Relaxed surfaces of Cl2C3O6 (R-3c)

Miller indices refer to the conventional cell with roughly a = 10.9 Å, c = 11.4 Å. A slab's termination, or an adsorbate's site, needn't be the most stable one. Unless it was free, the lattice is the bulk crystal's, which may come from another functional.

A (01-12) slab (18 C, 12 Cl and 36 O atoms), relaxed in r2SCAN with the first 32 atoms held:
66
Lattice="7.5984 0 0 0 11.0217 0 0 0 28.6396" pbc="T T F"
O 6.396 8.081 11.329
O 2.597 8.451 11.329
O 0.162 6.205 11.437
C 7.081 7.145 11.382
C 3.282 9.388 11.382
O 3.961 10.328 11.437
O 5.39 2.246 11.986
O 1.59 3.265 11.986
Cl 0.367 0 12.094
Cl 4.166 5.511 12.094
C 4.711 2.243 12.928
C 0.911 3.268 12.928
Cl 1.456 0 13.763
Cl 5.255 5.511 13.763
O 4.032 2.246 13.87
O 0.233 3.265 13.87
O 1.661 6.205 14.419
O 5.46 10.328 14.419
C 2.341 7.145 14.475
O 3.025 8.081 14.527
O 6.824 8.451 14.527
C 6.14 9.388 14.475
O 6.001 2.57 16.546
O 2.202 2.94 16.546
C 6.685 1.634 16.598
C 2.886 3.877 16.598
O 7.365 0.694 16.653
O 3.566 4.817 16.653
O 4.994 7.757 17.203
O 1.195 8.775 17.203
Cl 3.771 0 17.31
Cl 7.57 5.511 17.31
O 5.821 7.29 7.135
O 2.021 9.243 7.135
Cl 0.848 5.737 7.292
Cl 4.647 10.795 7.292
Cl 6.353 0.636 7.864
Cl 2.553 4.875 7.864
C 5.088 7.512 8.009
C 1.289 9.021 8.009
O 4.354 7.735 8.879
O 0.554 8.798 8.879
O 1.807 0.769 9.109
O 5.606 4.742 9.109
C 2.676 1.517 9.305
C 6.475 3.994 9.305
O 3.545 2.259 9.495
O 7.344 3.252 9.495
C 4.367 7.769 18.178
C 0.568 8.764 18.178
Cl 4.976 0.034 18.9
Cl 1.176 5.477 18.9
O 3.744 7.788 19.159
O 7.543 8.745 19.159
O 0.741 0.824 19.484
O 4.54 4.687 19.484
C 1.619 1.551 19.699
C 5.419 3.96 19.699
O 2.498 2.279 19.914
O 6.297 3.232 19.914
O 6.322 6.493 21.185
O 2.523 10.039 21.185
C 5.975 7.557 21.493
C 2.176 8.975 21.493
O 1.825 7.914 21.808
O 5.624 8.618 21.808
